Relaxed point defects in Al2PI2Br (I-4)

Each is one defect in a periodic cell, named by the atoms that it adds and removes. Nearby atoms may have rearranged, and its site needn't be the most stable one. Unless it was free, the lattice is the bulk crystal's, which may come from another functional.

Te in place of one I atom (Al16Br8I15P8Te, charge -1), loosely relaxed in r2SCAN:
48
Lattice="-11.5344 0 0 0 -11.5344 0 -5.7672 -5.7672 11.2358" pbc="T T T"
Al -2.737 -0.028 0.051
Al -8.75 -11.401 0.177
P -1.369 -10.087 1.379
Br -10.238 -7.226 1.444
I -4.225 -7.223 1.371
I -7.279 -4.31 1.355
Br -1.322 -4.319 1.41
P -10.148 -1.472 1.366
I -4.243 -1.409 1.442
Te -7.404 -9.987 1.559
Al -11.473 -11.52 2.616
Al -2.754 -8.649 2.794
Al -8.78 -2.897 2.773
Al -11.553 -5.779 2.868
P -12.914 -7.195 4.185
Br -7.502 -7.082 4.195
P -10.178 -4.356 4.154
Br -4.001 -4.418 4.192
I -7.397 -13.051 4.328
I -12.963 -12.955 4.273
I -10.07 -10.051 4.297
I -4.151 -10.073 4.298
Al -8.859 -5.836 5.494
Al -14.22 -5.701 5.51
Al -11.627 -8.48 5.742
Al -11.468 -3.089 5.706
I -4.319 -13.159 6.9
I -7.214 -9.919 6.905
Br -10.185 -13.316 7.029
I -4.308 -7.244 6.961
P -10.124 -7.134 7.042
P -12.948 -4.4 7.046
I -7.243 -4.298 6.958
Br -12.915 -9.789 7.059
Al -14.418 -14.551 8.426
Al -8.657 -8.523 8.406
Al -11.539 -5.776 8.368
Al -5.768 -5.76 8.585
Br -10.066 -16.006 9.821
P -15.841 -15.94 9.822
I -7.151 -13.08 9.804
I -12.994 -13.034 9.8
I -15.892 -10.019 9.782
I -10.051 -10.023 9.837
P -7.218 -7.167 9.83
Br -12.946 -7.056 9.777
Al -17.263 -14.584 11.172
Al -5.752 -8.524 11.182

Te in place of one I atom (Al16Br8I15P8Te, charge +1), relaxed in r2SCAN:
48
Lattice="-11.5344 0 0 0 -11.5344 0 -5.7672 -5.7672 11.2358" pbc="T T T"
Al -2.737 -0.066 0.022
Al -8.834 -0.045 0.011
P -10.24 -1.446 1.341
P -1.439 -10.076 1.36
Br -10.293 -7.215 1.416
Br -1.332 -4.302 1.392
I -4.16 -1.523 1.413
Te -7.253 -10.213 1.523
I -4.198 -7.062 1.456
I -7.225 -4.307 1.469
Al -11.584 -11.505 2.633
Al -8.835 -2.856 2.675
Al -2.767 -8.6 2.798
Al -11.546 -5.71 2.861
I -7.358 -12.48 3.694
I -10.131 -10.019 4.24
P -12.924 -7.115 4.169
Br -7.51 -7.13 4.19
P -10.139 -4.289 4.163
I -13.023 -12.985 4.257
I -4.156 -10.065 4.276
Br -4.034 -4.257 4.361
Al -8.827 -5.824 5.47
Al -14.235 -5.654 5.531
Al -11.642 -8.401 5.705
Al -11.459 -3.036 5.718
I -7.204 -9.995 6.916
I -4.325 -7.241 6.931
I -7.221 -4.245 6.912
Br -10.172 -13.23 7.002
Br -12.933 -9.713 7.005
P -10.09 -7.145 7.008
P -12.891 -4.412 7.079
I -3.875 -12.879 7.302
Al -8.681 -8.594 8.368
Al -11.495 -5.826 8.353
Al -5.814 -5.802 8.523
Al -14.356 -14.732 8.552
I -7.197 -13.05 9.733
Br -10.029 -16.051 9.787
P -15.933 -15.976 9.841
I -10.133 -10.053 9.773
I -15.817 -9.977 9.831
P -7.25 -7.197 9.772
Br -13.001 -7.109 9.765
I -12.954 -13.873 10.602
Al -5.804 -8.536 11.132
Al -5.846 -14.544 11.156

Te in place of one I atom (Al16Br8I15P8Te, charge +3), relaxed in r2SCAN:
48
Lattice="-11.5344 0 0 0 -11.5344 0 -5.7672 -5.7672 11.2358" pbc="T T T"
I -4.804 -1.234 0.871
P -1.489 -10.074 1.381
Br -10.294 -7.208 1.374
I -7.301 -4.383 1.432
Br -1.318 -4.304 1.426
P -10.219 -1.464 1.39
I -4.204 -7.057 1.533
Te -6.94 -10.601 1.64
Al -11.629 -11.539 2.625
Al -8.867 -2.945 2.703
Al -2.78 -8.602 2.861
Al -11.54 -5.751 2.876
I -7.304 -12.656 3.854
I -10.089 -10.032 4.105
I -13.107 -13.02 4.168
Br -7.5 -7.219 4.23
P -12.914 -7.143 4.205
P -10.148 -4.335 4.188
I -4.142 -10.14 4.319
Br -4.048 -4.247 4.334
Al -8.765 -5.826 5.475
Al -14.272 -5.658 5.514
Al -11.58 -8.435 5.694
Al -11.5 -3.02 5.67
Br -10.191 -13.17 6.882
I -4.376 -7.263 6.894
I -7.132 -4.221 6.86
P -10.071 -7.13 7.004
P -12.928 -4.376 7.04
I -7.465 -10.161 7.101
Br -12.715 -9.823 7.053
I -15.262 -12.806 7.457
Al -11.502 -5.763 8.242
Al -8.657 -8.437 8.424
Al -5.759 -5.759 8.523
Al -14.299 -14.744 8.628
Br -9.937 -15.897 9.545
Br -13.124 -7.072 9.59
I -7.23 -13.087 9.726
I -15.878 -9.926 9.778
P -7.217 -7.118 9.824
P -15.899 -15.962 9.912
I -9.992 -9.623 10.311
I -12.851 -14.119 10.786
Al -8.515 -17.143 11.084
Al -5.866 -14.532 11.183
Al -5.797 -8.535 11.181
Al -14.607 -5.918 11.217

Te in place of one I atom (Al16Br8I15P8Te, atomic moments summing to 0.6 μB), relaxed in r2SCAN:
48
Lattice="-11.5344 0 0 0 -11.5344 0 -5.7672 -5.7672 11.2358" pbc="T T T"
Al -8.806 -11.52 0.037
Al -2.738 -11.57 0.079
I -7.329 -10.094 1.444
P -1.379 -10.092 1.403
Br -10.244 -7.238 1.426
I -4.258 -7.237 1.389
I -7.297 -4.32 1.381
Br -1.303 -4.315 1.401
P -10.153 -1.466 1.359
I -4.238 -1.424 1.472
Al -11.453 -11.493 2.682
Al -2.762 -8.647 2.807
Al -8.804 -2.909 2.774
Al -11.551 -5.77 2.872
Te -9.872 -10.04 4.23
P -12.894 -7.197 4.172
Br -7.511 -7.102 4.22
P -10.176 -4.355 4.173
Br -3.987 -4.43 4.197
I -12.975 -12.959 4.276
I -7.437 -12.981 4.295
I -4.173 -10.062 4.316
Al -8.852 -5.827 5.524
Al -14.207 -5.717 5.51
Al -11.521 -8.504 5.66
Al -11.473 -3.072 5.717
I -4.322 -13.13 6.913
I -7.303 -9.97 6.931
Br -10.191 -13.292 7.036
Br -12.818 -9.814 6.985
I -4.304 -7.252 6.982
I -7.231 -4.271 6.961
P -10.124 -7.117 7.064
P -12.958 -4.395 7.054
Al -14.423 -14.533 8.411
Al -8.693 -8.509 8.439
Al -11.538 -5.756 8.363
Al -5.776 -5.762 8.575
Br -10.084 -16.011 9.842
P -15.866 -15.905 9.833
I -12.993 -13.076 9.844
I -7.212 -13.065 9.793
I -15.894 -10.019 9.752
P -7.22 -7.157 9.835
Br -12.987 -7.06 9.833
I -10.084 -9.994 9.878
Al -5.811 -14.558 11.176
Al -5.75 -8.53 11.157

Te in place of one I atom (Al16Br8I15P8Te, charge +2, atomic moments summing to 0.6 μB), loosely relaxed in r2SCAN:
48
Lattice="-11.5344 0 0 0 -11.5344 0 -5.7672 -5.7672 11.2358" pbc="T T T"
Al -8.861 -0.081 0.003
I -4.317 -1.463 1.251
P -1.452 -10.068 1.362
Br -10.305 -7.201 1.391
Br -1.35 -4.29 1.406
P -10.246 -1.464 1.356
I -4.184 -7.054 1.464
I -7.248 -4.361 1.465
Te -7.194 -10.319 1.556
Al -11.603 -11.519 2.629
Al -8.846 -2.895 2.674
Al -2.771 -8.599 2.813
Al -11.561 -5.718 2.864
I -7.347 -12.554 3.779
I -13.052 -12.996 4.236
I -4.175 -10.129 4.243
I -10.123 -10.013 4.187
Br -7.504 -7.171 4.22
P -12.934 -7.12 4.186
P -10.146 -4.307 4.169
Br -4.049 -4.252 4.361
Al -8.807 -5.82 5.473
Al -14.257 -5.651 5.536
Al -11.631 -8.413 5.7
Al -11.466 -3.028 5.709
I -4.317 -7.275 6.938
I -7.196 -4.213 6.893
Br -10.165 -13.197 6.956
I -7.277 -10.066 6.956
Br -12.868 -9.765 7.011
P -10.091 -7.138 7.003
P -12.901 -4.398 7.072
I -3.845 -12.86 7.359
Al -11.495 -5.801 8.33
Al -8.647 -8.512 8.363
Al -5.799 -5.787 8.503
Al -14.338 -14.731 8.581
Br -9.997 -15.998 9.72
I -7.212 -13.046 9.723
P -15.931 -15.973 9.849
I -15.824 -9.964 9.825
P -7.224 -7.17 9.783
Br -13.002 -7.088 9.755
I -10.044 -9.932 9.931
I -12.912 -13.886 10.651
Al -5.805 -8.547 11.144
Al -5.853 -14.533 11.156
Al -8.501 -5.762 11.195
